Relaxed structures from a DFT study of SiH2Cl2 adsorbed on bare RuAl(110)

They can include metastable forms and reference structures, such as a clean host or a free molecule. Learned potentials proposed many of the starting structures, and made any amorphous part.

A slab (Al32Cl2H2Ru32Si), relaxed in r2SCAN+rVV10 with the first 32 atoms held:
69
Lattice="11.9071 0 0 -5.9535 8.4196 0 0 0 27" pbc="T T F"
Al 1.488 0 5
Al 4.465 0 5
Al 7.442 0 5
Al 10.419 0 5
Ru 0 2.105 5
Ru 2.977 2.105 5
Ru 5.954 2.105 5
Ru 8.93 2.105 5
Al -1.488 4.21 5
Al 1.488 4.21 5
Al 4.465 4.21 5
Al 7.442 4.21 5
Ru -2.977 6.315 5
Ru 0 6.315 5
Ru 2.977 6.315 5
Ru 5.954 6.315 5
Ru 0 0 7.105
Ru 2.977 0 7.105
Ru 5.954 0 7.105
Ru 8.93 0 7.105
Al -1.488 2.105 7.105
Al 1.488 2.105 7.105
Al 4.465 2.105 7.105
Al 7.442 2.105 7.105
Ru -2.977 4.21 7.105
Ru 0 4.21 7.105
Ru 2.977 4.21 7.105
Ru 5.954 4.21 7.105
Al -4.465 6.315 7.105
Al -1.488 6.315 7.105
Al 1.488 6.315 7.105
Al 4.465 6.315 7.105
Al 1.484 0.001 9.188
Al 4.471 -0.001 9.191
Ru -0.006 2.111 9.184
Ru 2.98 2.105 9.192
Ru 5.959 2.111 9.188
Ru 8.929 2.099 9.189
Al -1.499 4.209 9.189
Al 1.508 4.207 9.215
Al 4.447 4.209 9.215
Al 7.453 4.209 9.189
Ru -2.976 6.318 9.193
Ru -0.003 6.304 9.193
Ru 2.975 6.311 9.196
Ru 5.957 6.306 9.188
Al 1.482 8.415 9.187
Al 4.47 8.415 9.186
Al 1.478 2.107 11.239
Ru 2.973 0.004 11.285
Ru 8.931 -0.001 11.275
Al 4.479 2.1 11.263
Al 7.447 2.098 11.288
Al 10.413 2.098 11.281
Ru -2.975 4.208 11.302
Ru -0.025 4.21 11.273
Ru 5.981 4.209 11.267
Al -4.46 6.321 11.29
Al -1.494 6.324 11.293
Al 1.488 6.306 11.277
Al 4.469 6.312 11.263
Ru 0.006 8.414 11.291
Ru 5.951 8.417 11.29
Ru 2.983 4.196 11.416
Cl 3.169 4.362 13.968
H 2.893 1.498 14.174
H 0.774 2.782 14.277
Si 2.182 2.68 14.7
Cl 2.315 2.738 16.732

A slab (Al32Cl2H2Ru32Si), relaxed in r2SCAN+rVV10 with the first 32 atoms held:
69
Lattice="11.9071 0 0 -5.9535 8.4196 0 0 0 27" pbc="T T F"
Al 1.488 0 5
Al 4.465 0 5
Al 7.442 0 5
Al 10.419 0 5
Ru 0 2.105 5
Ru 2.977 2.105 5
Ru 5.954 2.105 5
Ru 8.93 2.105 5
Al -1.488 4.21 5
Al 1.488 4.21 5
Al 4.465 4.21 5
Al 7.442 4.21 5
Ru -2.977 6.315 5
Ru 0 6.315 5
Ru 2.977 6.315 5
Ru 5.954 6.315 5
Ru 0 0 7.105
Ru 2.977 0 7.105
Ru 5.954 0 7.105
Ru 8.93 0 7.105
Al -1.488 2.105 7.105
Al 1.488 2.105 7.105
Al 4.465 2.105 7.105
Al 7.442 2.105 7.105
Ru -2.977 4.21 7.105
Ru 0 4.21 7.105
Ru 2.977 4.21 7.105
Ru 5.954 4.21 7.105
Al -4.465 6.315 7.105
Al -1.488 6.315 7.105
Al 1.488 6.315 7.105
Al 4.465 6.315 7.105
Al 10.421 0.003 9.208
Ru -0.005 2.109 9.198
Ru 2.975 2.104 9.178
Ru 5.956 2.105 9.177
Ru 8.936 2.107 9.198
Al -1.49 4.215 9.19
Al 1.502 4.205 9.185
Al 4.466 4.193 9.228
Al 7.43 4.205 9.184
Ru -2.978 6.303 9.194
Ru 0.001 6.303 9.194
Ru 2.986 6.312 9.213
Ru 5.945 6.312 9.214
Al -4.441 8.416 9.179
Al -1.488 8.406 9.191
Al 1.465 8.415 9.178
Al 4.468 2.045 11.229
Al 1.516 2.125 11.265
Al 7.413 2.12 11.266
Al -1.488 2.164 11.277
Ru 0.023 4.223 11.269
Ru 2.993 4.167 11.349
Ru 8.902 4.221 11.272
Al -1.49 6.296 11.296
Al 1.512 6.29 11.285
Al 7.42 6.295 11.285
Al 4.465 6.377 11.278
Ru -2.968 8.405 11.323
Ru -0.007 8.401 11.322
Ru 0.026 0.038 11.393
Ru 8.905 0.039 11.392
Ru 5.944 4.165 11.354
H 1.514 8.048 12.325
H -4.49 8.054 12.326
Si 10.419 0.044 13.059
Cl 4.47 4.895 13.203
Cl 10.411 0.012 15.101

A slab (Al32Cl2H2Ru32Si), relaxed in rev-vdW-DF2 with the first 32 atoms held:
69
Lattice="11.9714 0 0 -5.9857 8.465 0 0 0 27.1458" pbc="T T F"
Al 1.496 0 5.027
Al 4.489 0 5.027
Al 7.482 0 5.027
Al 10.475 0 5.027
Ru 0 2.116 5.027
Ru 2.993 2.116 5.027
Ru 5.986 2.116 5.027
Ru 8.978 2.116 5.027
Al -1.496 4.233 5.027
Al 1.496 4.233 5.027
Al 4.489 4.233 5.027
Al 7.482 4.233 5.027
Ru -2.993 6.349 5.027
Ru 0 6.349 5.027
Ru 2.993 6.349 5.027
Ru 5.986 6.349 5.027
Ru 0 0 7.143
Ru 2.993 0 7.143
Ru 5.986 0 7.143
Ru 8.978 0 7.143
Al -1.496 2.116 7.143
Al 1.496 2.116 7.143
Al 4.489 2.116 7.143
Al 7.482 2.116 7.143
Ru -2.993 4.233 7.143
Ru 0 4.233 7.143
Ru 2.993 4.233 7.143
Ru 5.986 4.233 7.143
Al -4.489 6.349 7.143
Al -1.496 6.349 7.143
Al 1.496 6.349 7.143
Al 4.489 6.349 7.143
Al 4.49 0.001 9.229
Al 7.482 0.005 9.226
Al 10.474 0.001 9.229
Ru 0.003 2.121 9.238
Ru 2.99 2.121 9.236
Ru 5.984 2.127 9.241
Ru 8.981 2.127 9.242
Al 1.496 4.233 9.224
Ru -2.989 6.34 9.238
Ru 0.004 6.346 9.236
Ru 2.989 6.345 9.237
Ru 5.981 6.339 9.239
Al -4.489 8.461 9.226
Al -1.507 4.233 9.251
Al 4.5 4.232 9.25
Al 7.482 4.232 9.29
Ru 0.007 0 11.32
Ru 2.99 -0.001 11.324
Ru 5.991 0.001 11.325
Ru 8.969 0.002 11.321
Al 4.482 2.104 11.348
Al 7.481 2.127 11.34
Ru 0.023 4.23 11.317
Ru 2.971 4.231 11.316
Al 7.483 6.345 11.321
Al -1.484 6.361 11.347
Al 1.497 2.106 11.375
Al 10.483 2.102 11.352
Ru -2.959 4.237 11.427
Ru 5.951 4.238 11.427
Al 1.496 6.355 11.372
Al 4.477 6.365 11.351
Cl -2.791 4.181 14.034
Cl 5.785 4.178 14.036
H -4.49 6.525 14.296
Si 7.483 5.121 14.774
H 7.484 4.928 16.244

A slab (Al32Cl2H2Ru32Si), relaxed in vdW-DF2 with the first 32 atoms held:
69
Lattice="12.2309 0 0 -6.1155 8.6486 0 0 0 27.7344" pbc="T T F"
Al 1.528 0 5.136
Al 4.586 0 5.136
Al 7.644 0 5.136
Al 10.702 0 5.136
Ru 0 2.162 5.136
Ru 3.058 2.162 5.136
Ru 6.116 2.162 5.136
Ru 9.173 2.162 5.136
Al -1.529 4.324 5.136
Al 1.529 4.324 5.136
Al 4.586 4.324 5.136
Al 7.644 4.324 5.136
Ru -3.058 6.487 5.136
Ru 0 6.487 5.136
Ru 3.058 6.487 5.136
Ru 6.116 6.487 5.136
Ru 0 0 7.298
Ru 3.058 0 7.298
Ru 6.116 0 7.298
Ru 9.173 0 7.298
Al -1.528 2.162 7.298
Al 1.529 2.162 7.298
Al 4.586 2.162 7.298
Al 7.644 2.162 7.298
Ru -3.058 4.324 7.298
Ru 0 4.324 7.298
Ru 3.058 4.324 7.298
Ru 6.116 4.324 7.298
Al -4.586 6.487 7.298
Al -1.528 6.487 7.298
Al 1.529 6.487 7.298
Al 4.586 6.487 7.298
Al 4.587 0.001 9.43
Al 7.644 0.002 9.429
Al 10.701 0.001 9.429
Ru 0.002 2.166 9.436
Ru 3.056 2.165 9.435
Ru 6.115 2.168 9.437
Ru 9.174 2.168 9.438
Al -1.537 4.325 9.443
Al 1.529 4.325 9.426
Al 4.595 4.324 9.442
Ru -3.055 6.482 9.435
Ru 0.002 6.485 9.435
Ru 3.056 6.484 9.436
Ru 6.113 6.482 9.435
Al -4.586 8.648 9.428
Al 7.644 4.325 9.463
Ru 0.002 0.002 11.576
Ru 3.057 0.002 11.578
Ru 6.117 0 11.578
Ru 9.17 0 11.576
Al -1.525 2.155 11.6
Al 1.529 2.157 11.615
Al 4.583 2.156 11.597
Al 7.644 2.163 11.59
Ru -3.043 4.328 11.626
Ru 0.012 4.324 11.572
Ru 3.046 4.324 11.572
Ru 6.1 4.328 11.626
Al -4.587 6.492 11.574
Al -1.523 6.495 11.598
Al 1.529 6.492 11.614
Al 4.58 6.496 11.6
Cl -2.881 4.264 14.778
Cl 5.937 4.26 14.782
H -4.59 6.598 15.052
Si 7.643 5.206 15.52
H 7.645 5.061 16.982

A slab (Al32Cl2H2Ru32Si), relaxed in rev-vdW-DF2 with the first 32 atoms held:
69
Lattice="11.9714 0 0 -5.9857 8.465 0 0 0 27.1458" pbc="T T F"
Al 1.496 0 5.027
Al 4.489 0 5.027
Al 7.482 0 5.027
Al 10.475 0 5.027
Ru 0 2.116 5.027
Ru 2.993 2.116 5.027
Ru 5.986 2.116 5.027
Ru 8.978 2.116 5.027
Al -1.496 4.233 5.027
Al 1.496 4.233 5.027
Al 4.489 4.233 5.027
Al 7.482 4.233 5.027
Ru -2.993 6.349 5.027
Ru 0 6.349 5.027
Ru 2.993 6.349 5.027
Ru 5.986 6.349 5.027
Ru 0 0 7.143
Ru 2.993 0 7.143
Ru 5.986 0 7.143
Ru 8.978 0 7.143
Al -1.496 2.116 7.143
Al 1.496 2.116 7.143
Al 4.489 2.116 7.143
Al 7.482 2.116 7.143
Ru -2.993 4.233 7.143
Ru 0 4.233 7.143
Ru 2.993 4.233 7.143
Ru 5.986 4.233 7.143
Al -4.489 6.349 7.143
Al -1.496 6.349 7.143
Al 1.496 6.349 7.143
Al 4.489 6.349 7.143
Ru -0.005 2.118 9.247
Ru 2.99 2.116 9.229
Ru 5.99 2.116 9.228
Ru 8.983 2.115 9.247
Al -1.498 4.237 9.229
Al 1.512 4.227 9.233
Al 7.468 4.227 9.233
Ru -2.994 6.339 9.242
Ru 0 6.338 9.242
Al -4.471 8.463 9.226
Al -1.496 8.454 9.234
Al 1.478 8.462 9.225
Al 10.477 0.004 9.259
Al 4.491 4.215 9.267
Ru 3.001 6.348 9.255
Ru 5.979 6.349 9.256
Al 4.493 2.039 11.316
Al -1.497 2.176 11.347
Ru 8.964 4.249 11.312
Ru 0.011 4.252 11.309
Al 4.49 6.405 11.329
Al 1.516 2.148 11.353
Al 7.461 2.144 11.357
Ru 3.02 4.186 11.388
Ru 5.964 4.185 11.391
Al -1.5 6.348 11.384
Al 1.528 6.309 11.363
Al 7.453 6.313 11.364
Ru -3.002 8.449 11.362
Ru 0.011 8.444 11.361
Ru 0.029 0.033 11.454
Ru 8.949 0.034 11.453
H -4.513 8.125 12.413
H 1.52 8.121 12.412
Si 10.475 0.033 13.133
Cl 4.493 4.911 13.272
Cl 4.481 8.463 15.194

A slab (Al32Cl2H2Ru32Si), relaxed in vdW-DF2 with the first 32 atoms held:
69
Lattice="12.2309 0 0 -6.1155 8.6486 0 0 0 27.7344" pbc="T T F"
Al 1.528 0 5.136
Al 4.586 0 5.136
Al 7.644 0 5.136
Al 10.702 0 5.136
Ru 0 2.162 5.136
Ru 3.058 2.162 5.136
Ru 6.116 2.162 5.136
Ru 9.173 2.162 5.136
Al -1.529 4.324 5.136
Al 1.529 4.324 5.136
Al 4.586 4.324 5.136
Al 7.644 4.324 5.136
Ru -3.058 6.487 5.136
Ru 0 6.487 5.136
Ru 3.058 6.487 5.136
Ru 6.116 6.487 5.136
Ru 0 0 7.298
Ru 3.058 0 7.298
Ru 6.116 0 7.298
Ru 9.173 0 7.298
Al -1.528 2.162 7.298
Al 1.529 2.162 7.298
Al 4.586 2.162 7.298
Al 7.644 2.162 7.298
Ru -3.058 4.324 7.298
Ru 0 4.324 7.298
Ru 3.058 4.324 7.298
Ru 6.116 4.324 7.298
Al -4.586 6.487 7.298
Al -1.528 6.487 7.298
Al 1.529 6.487 7.298
Al 4.586 6.487 7.298
Ru -0.004 2.159 9.442
Ru 3.055 2.161 9.422
Ru 6.12 2.161 9.422
Ru 9.178 2.156 9.442
Al -1.531 4.33 9.425
Al 1.547 4.317 9.434
Al 7.628 4.316 9.434
Ru -3.059 6.478 9.437
Ru 0.001 6.478 9.437
Al -4.565 8.646 9.42
Al -1.529 8.636 9.435
Al 1.508 8.645 9.42
Al 10.704 0.005 9.468
Al 4.588 4.304 9.467
Ru 3.068 6.491 9.463
Ru 6.105 6.491 9.464
Al 4.591 2.073 11.55
Al -1.528 2.232 11.567
Al 1.55 2.204 11.586
Al 7.622 2.198 11.588
Ru -3.065 4.343 11.56
Ru 0.004 4.347 11.557
Ru 3.087 4.264 11.628
Ru 6.092 4.263 11.633
Al 1.558 6.427 11.589
Al 7.619 6.431 11.59
Al -1.533 6.492 11.623
Al 4.587 6.558 11.576
Ru -3.071 8.637 11.615
Ru 0.014 8.63 11.614
Ru 0.026 0.043 11.728
Ru 9.149 0.044 11.73
H -4.609 8.158 12.631
H 1.55 8.154 12.63
Si 10.705 0.096 13.432
Cl 4.592 5.109 13.624
Cl 10.705 0.109 15.526
